Relaxed point defects in K4SnSe4 (P-43n)

Each is one defect in a periodic cell, named by the atoms that it adds and removes. Nearby atoms may have rearranged, and its site needn't be the most stable one. Unless it was free, the lattice is the bulk crystal's, which may come from another functional.

Sn in place of one K atom (K31Se32Sn9, charge +3), relaxed in r2SCAN+rVV10:
72
Lattice="13.4444 0 0 0 13.4444 0 0 0 13.4444" pbc="T T T"
Sn 9.826 6.844 0.036
Sn 13.428 0.048 0.055
Sn 3.506 6.651 0.165
K 4.683 1.557 1.123
K 8.897 11.572 1.07
Se 4.624 4.747 1.271
Se 1.455 1.48 1.504
Se 12.061 11.974 1.523
Se 11.245 5.579 1.668
Se 8.266 8.3 1.658
K 1.077 4.631 1.808
Se 8.029 1.366 1.859
Se 2.827 8.369 1.941
K 12.569 8.736 1.857
Sn 5.631 8.811 1.871
K 7.794 4.765 1.982
Se 5.352 11.42 1.962
K 11.347 2.024 2.086
K 1.993 11.611 2.175
Sn 6.805 13.226 3.346
Se 4.994 1.02 4.536
Se 5.322 7.983 4.468
K 4.576 4.452 4.552
K 9.062 8.724 4.739
Se 8.384 11.881 4.689
K 1.662 1.206 4.773
K 11.712 12.247 4.767
K 11.411 5.525 4.976
Se 1.3 4.703 5.084
Se 12.25 8.662 5.142
Se 8.178 5.104 5.191
K 2.089 7.822 5.19
Se 11.768 1.997 5.398
Se 1.682 11.477 5.427
K 8.511 1.877 5.497
K 4.95 11.213 5.558
Sn 6.708 6.73 6.358
Sn 13.369 3.394 6.755
Sn 0.073 10.109 6.781
K 4.843 2.015 7.783
Se 5.005 5.563 7.787
Se 8.002 8.297 7.835
K 8.538 11.556 7.902
Se 11.831 11.428 8.118
Se 1.559 2.108 8.176
Se 11.986 4.798 8.352
Se 1.453 8.763 8.419
K 11.391 8.003 8.531
K 8.697 4.748 8.582
K 1.84 5.561 8.561
Se 8.216 1.479 8.683
Se 5.089 12.034 8.671
K 11.585 1.239 8.786
K 1.798 12.366 8.752
K 4.723 8.763 8.899
Sn 6.643 0.031 10.024
K 8.061 8.646 11.057
K 5.447 4.821 11.271
Se 5.218 1.592 11.391
K 11.385 11.656 11.374
Se 8.055 11.894 11.401
K 1.931 2.158 11.471
K 0.989 8.919 11.622
K 12.097 4.819 11.676
Se 1.897 5.779 11.931
Se 8.601 5.272 11.973
Se 1.436 12.08 12.012
Se 11.951 1.553 12.108
K 8.667 1.859 12.144
Se 11.197 8.424 12.099
K 4.649 11.657 12.141
Se 5.239 8.296 12.652

Sn in place of one K atom (K31Se32Sn9, charge +1), relaxed in r2SCAN+rVV10:
72
Lattice="13.4444 0 0 0 13.4444 0 0 0 13.4444" pbc="T T T"
Sn 0.032 0.054 0.032
Sn 9.93 6.727 0.002
Sn 3.317 6.802 0.001
K 8.804 11.609 1.147
K 4.749 1.954 1.198
Se 4.872 5.391 1.435
Se 8.427 8.296 1.408
Se 1.501 1.526 1.452
Se 12.047 12.033 1.498
Se 11.32 5.422 1.644
Se 1.945 8.151 1.605
K 1.088 4.774 1.821
K 12.234 8.763 1.84
Se 8.052 1.476 1.901
Sn 5.647 8.336 1.904
K 11.372 2.016 2.037
K 2.102 11.458 2.046
Se 5.45 11.488 2.017
K 7.974 4.769 2.064
Sn 6.707 13.297 3.299
Se 5.039 1.236 4.599
K 1.721 1.183 4.711
K 4.627 4.579 4.688
K 8.777 8.783 4.68
Se 8.358 12.043 4.731
K 11.661 12.252 4.75
K 2.047 7.94 4.919
Se 5.378 8.082 4.864
K 11.389 5.544 4.979
Se 1.339 4.756 5.109
Se 12.065 8.705 5.155
Se 11.797 2.015 5.34
Se 8.157 5.146 5.284
Se 1.617 11.436 5.353
K 8.479 1.905 5.476
K 4.937 11.317 5.527
Sn 6.685 6.705 6.581
Sn 13.406 3.381 6.72
Sn 0.012 10.082 6.747
K 4.894 2.012 7.835
K 8.544 11.49 7.914
Se 8.072 8.226 8.034
Se 1.577 2.029 8.103
Se 5.137 5.373 8.054
Se 11.855 11.451 8.141
Se 12.023 4.76 8.334
Se 1.412 8.732 8.358
K 1.92 5.548 8.513
K 11.375 7.97 8.553
K 11.611 1.228 8.747
Se 8.275 1.438 8.687
K 8.71 4.71 8.668
Se 5.109 12.063 8.702
K 1.806 12.28 8.733
K 4.704 8.751 8.839
Sn 6.693 0.031 10.059
K 7.929 8.603 11.309
Se 5.303 1.632 11.437
K 2.005 2.035 11.389
K 5.477 4.961 11.35
K 11.427 11.553 11.425
Se 8.113 11.889 11.419
K 12.196 4.769 11.651
K 1.092 8.817 11.665
Se 2.012 5.368 11.867
Se 11.998 1.512 12.037
Se 8.659 5.134 11.998
Se 11.29 8.25 11.974
Se 1.461 12.045 12.002
K 8.73 1.811 12.19
Se 4.811 8.395 12.189
K 4.712 11.725 12.282

Sn in place of one K atom (K31Se32Sn9, charge +2, atomic moments summing to 0.7 μB), relaxed in r2SCAN+rVV10:
72
Lattice="13.4444 0 0 0 13.4444 0 0 0 13.4444" pbc="T T T"
Sn 0.054 0.057 0.031
Sn 3.309 6.847 0.103
K 8.862 11.622 1.09
K 4.763 2.017 1.201
Se 1.545 1.516 1.44
Se 8.48 8.335 1.442
Se 4.992 5.555 1.518
Se 12.068 12.05 1.513
Se 11.282 5.407 1.631
Se 1.853 8.111 1.659
Se 7.997 1.349 1.836
K 1.015 4.747 1.823
Sn 5.831 8.346 1.87
K 12.175 8.776 1.867
K 11.361 1.967 2.036
K 8.032 4.635 2.032
Se 5.457 11.276 2.003
K 2.076 11.418 2.073
Sn 6.704 13.176 3.286
Se 4.999 1.118 4.525
K 1.671 1.165 4.703
K 4.597 4.517 4.701
Se 5.416 8.153 4.736
K 8.853 8.777 4.719
Se 8.37 11.99 4.727
K 11.683 12.24 4.771
K 11.375 5.537 4.977
K 2.069 7.926 4.968
Se 1.321 4.747 5.091
Se 8.117 5.126 5.234
Se 12.104 8.684 5.174
Se 11.772 2.016 5.337
Se 1.62 11.437 5.381
K 8.461 1.855 5.453
K 4.907 11.316 5.598
Sn 6.666 6.724 6.503
Sn 13.389 3.381 6.71
Sn 0.024 10.077 6.774
K 4.874 2.014 7.806
K 8.534 11.519 7.923
Se 5.092 5.446 7.991
Se 8.026 8.251 7.974
Se 1.57 2.043 8.093
Se 11.84 11.436 8.147
Se 12.011 4.766 8.325
Se 1.429 8.738 8.397
K 1.89 5.552 8.494
K 11.36 7.974 8.531
K 8.698 4.715 8.615
K 11.601 1.231 8.741
Se 8.249 1.451 8.663
Se 5.065 12.09 8.738
K 1.77 12.299 8.737
K 4.71 8.785 8.955
Sn 6.675 0.06 10.057
K 7.974 8.628 11.24
K 5.467 4.976 11.319
Se 5.31 1.678 11.442
K 2.012 2.032 11.372
K 11.427 11.591 11.414
Se 8.095 11.903 11.403
K 12.246 4.772 11.625
K 1.023 8.816 11.698
Se 2.129 5.429 11.873
Se 12.022 1.528 12.044
Se 8.619 5.146 11.972
Se 11.25 8.271 11.986
Se 1.454 12.03 11.996
K 8.753 1.815 12.142
K 4.689 11.831 12.289
Se 4.942 8.512 12.516
Sn 9.92 6.697 13.417

One K vacancy (K63Se64Sn16, charge -1), relaxed in r2SCAN+rVV10:
143
Lattice="13.4444 13.4444 0 13.4444 0 -13.4444 0 13.4444 -13.4444" pbc="T T T"
Sn 13.449 13.449 -26.884
Se 18.139 18.596 -25.506
Se 22.143 21.771 -25.496
Se 14.901 14.901 -25.432
Se 25.441 25.434 -25.44
K 11.638 12.224 -22.172
K 15.261 14.632 -22.164
Se 18.597 14.826 -22.196
K 18.13 18.13 -22.203
K 22.207 22.199 -22.179
Se 21.761 25.498 -22.121
Se 25.521 22.134 -21.813
Se 14.827 18.138 -21.736
Se 15.083 11.43 -21.615
Se 21.607 18.705 -21.629
Se 18.705 21.607 -21.627
Se 11.838 15.402 -21.529
Sn 13.474 10.067 -20.225
Sn 20.16 20.16 -20.173
Sn 13.425 16.764 -20.132
K 18.348 15.444 -18.987
K 8.602 11.453 -18.886
Se 11.904 11.403 -18.816
Se 15.029 15.412 -18.739
Se 18.706 18.704 -18.726
Se 21.615 21.615 -18.718
Se 14.87 8.697 -18.624
Se 12.036 18.154 -18.557
Se 25.498 18.213 -18.573
Se 14.839 22.142 -18.562
K 15.446 18.946 -18.365
K 11.455 8.004 -18.287
Se 18.576 12.059 -18.186
Se 21.772 14.838 -18.191
Se 8.266 14.869 -18.192
Se 18.521 25.52 -18.2
K 15.21 12.205 -18.12
K 22.2 18.155 -18.126
K 18.155 22.207 -18.135
K 11.621 14.518 -18.012
Sn 20.178 13.449 -16.819
Sn 6.664 13.473 -16.822
Se 8.073 11.903 -15.487
Se 5.274 15.082 -15.459
K 18.972 18.366 -15.465
K 8.004 8.602 -15.435
Se 21.576 11.85 -15.449
Se 18.8 15.047 -15.442
K 15.468 15.468 -15.411
K 12.225 4.717 -15.251
K 14.52 8.877 -15.269
K 14.646 22.182 -15.252
K 12.259 18.202 -15.247
Se 15.402 5.359 -15.051
Se 15.45 18.791 -15.054
Se 11.404 8.074 -14.985
Se 11.44 21.576 -15.04
Se 18.155 8.332 -14.853
Se 15.028 12.072 -14.864
Se 25.433 14.894 -14.892
Se 14.893 25.441 -14.9
Se 12.024 15.029 -14.816
Se 22.135 18.521 -14.813
Se 8.704 18.575 -14.83
Se 18.213 21.761 -14.836
K 4.717 11.638 -14.665
K 8.769 15.21 -14.683
K 18.202 11.642 -14.631
K 22.178 15.236 -14.63
Sn 16.765 6.756 -13.464
Sn 13.388 13.389 -13.5
Sn 16.82 20.173 -13.452
Sn 10.068 6.665 -13.416
Sn 10.071 20.177 -13.441
K 8.877 11.62 -12.371
K 4.725 15.261 -12.257
K 22.183 11.637 -12.243
K 18.124 15.227 -12.242
Se 18.163 18.563 -12.05
Se 8.697 8.266 -12.019
Se 14.87 14.87 -12.019
Se 15.414 8.149 -11.86
Se 12.072 12.025 -11.86
Se 15.446 21.567 -11.866
Se 11.43 5.275 -11.806
Se 11.447 18.8 -11.842
K 12.206 8.77 -11.678
K 14.648 18.123 -11.663
K 12.259 22.178 -11.654
K 14.632 4.725 -11.628
Se 5.36 11.838 -11.488
Se 8.15 15.029 -11.476
K 11.419 2.002 -11.398
K 7.91 4.892 -11.42
K 5.53 8.534 -11.44
K 18.947 8.524 -11.443
K 2.047 11.418 -11.444
K 15.47 11.478 -11.421
Se 18.793 11.836 -11.44
Se 21.567 15.024 -11.444
K 11.478 15.468 -11.42
K 7.902 18.348 -11.446
Sn 6.757 13.425 -10.125
Sn 20.174 13.437 -10.069
K 4.694 4.693 -8.752
K 8.757 8.737 -8.755
K 15.226 14.648 -8.766
Se 8.332 12.035 -8.734
K 11.642 12.259 -8.686
Se 18.563 14.839 -8.727
K 2.026 7.909 -8.554
K 11.441 5.501 -8.513
K 15.444 7.902 -8.541
K 11.424 18.971 -8.523
Se 12.059 8.703 -8.313
Se 14.839 18.161 -8.326
Se 8.176 5.259 -8.164
Se 5.282 8.175 -8.186
Se 15.047 11.447 -8.088
Se 11.836 15.45 -8.097
K 8.534 2.005 -7.915
K 4.932 11.441 -7.944
K 18.367 11.423 -7.918
K 8.524 15.446 -7.942
Sn 6.723 6.722 -6.723
Sn 13.449 10.07 -6.711
Sn 13.437 16.819 -6.715
K 4.892 2.025 -5.535
K 8.531 11.43 -5.534
Se 5.26 5.281 -5.27
Se 8.176 8.175 -5.27
Se 11.85 11.439 -5.312
Se 15.024 15.445 -5.322
K 2.005 5.529 -4.911
K 11.43 7.91 -4.915
K 8.738 4.69 -4.688
K 4.691 8.757 -4.709
K 15.236 12.259 -4.711
K 11.638 14.645 -4.706
K 2.001 2.046 -2.026
K 5.502 4.931 -2.004
K 7.911 8.531 -2.015
K 11.424 11.424 -2.02
